Relaxed point defects in Cu6ZnGe (Pmm2)

Each is one defect in a periodic cell, named by the atoms that it adds and removes. Nearby atoms may have rearranged, and its site needn't be the most stable one. Unless it was free, the lattice is the bulk crystal's, which may come from another functional.

One interstitial H atom (Cu24Ge4HZn4), relaxed in r2SCAN with the lattice free:
33
Lattice="0.0175 -10.3911 -8.9934 4.1522 15.5866 13.482 0.0175 -20.7822 -8.9934" pbc="T T T"
Cu 0.033 -27.26 -15.727
Zn 0.054 -23.386 -13.499
Cu 0.039 -22.087 -11.218
Cu 0.041 -19.489 -11.204
Cu 0.041 -16.891 -11.204
Zn 0.031 -18.19 -9.012
Cu 0.045 -15.59 -8.971
Zn 0.038 -12.994 -8.995
Cu 2.154 -18.19 -7.522
Ge 2.134 -15.568 -7.506
Cu 0.027 -14.292 -6.718
Cu 0.027 -11.697 -6.718
Cu 0.016 -9.12 -6.733
Cu 2.118 -14.292 -5.236
Cu 2.118 -11.697 -5.236
Cu 0.031 -10.395 -4.478
Cu 0.031 -5.203 -4.478
Cu 2.11 -12.994 -2.978
Ge 2.106 -10.397 -2.99
Cu 2.114 -7.799 -2.967
Ge 2.106 -5.201 -2.99
Cu 0.021 -3.902 -2.225
Cu 2.11 -9.092 -0.742
Cu 2.11 -6.506 -0.742
Cu 2.111 -3.89 -0.746
Cu 2.111 -1.317 -0.746
Cu 0.027 -0.008 0.022
Cu 2.083 -2.603 1.546
Ge 2.116 -0.03 1.488
H 1.082 2.592 2.858
Cu 2.116 1.28 3.771
Cu 2.116 3.904 3.771
Zn 4.131 7.788 9.068
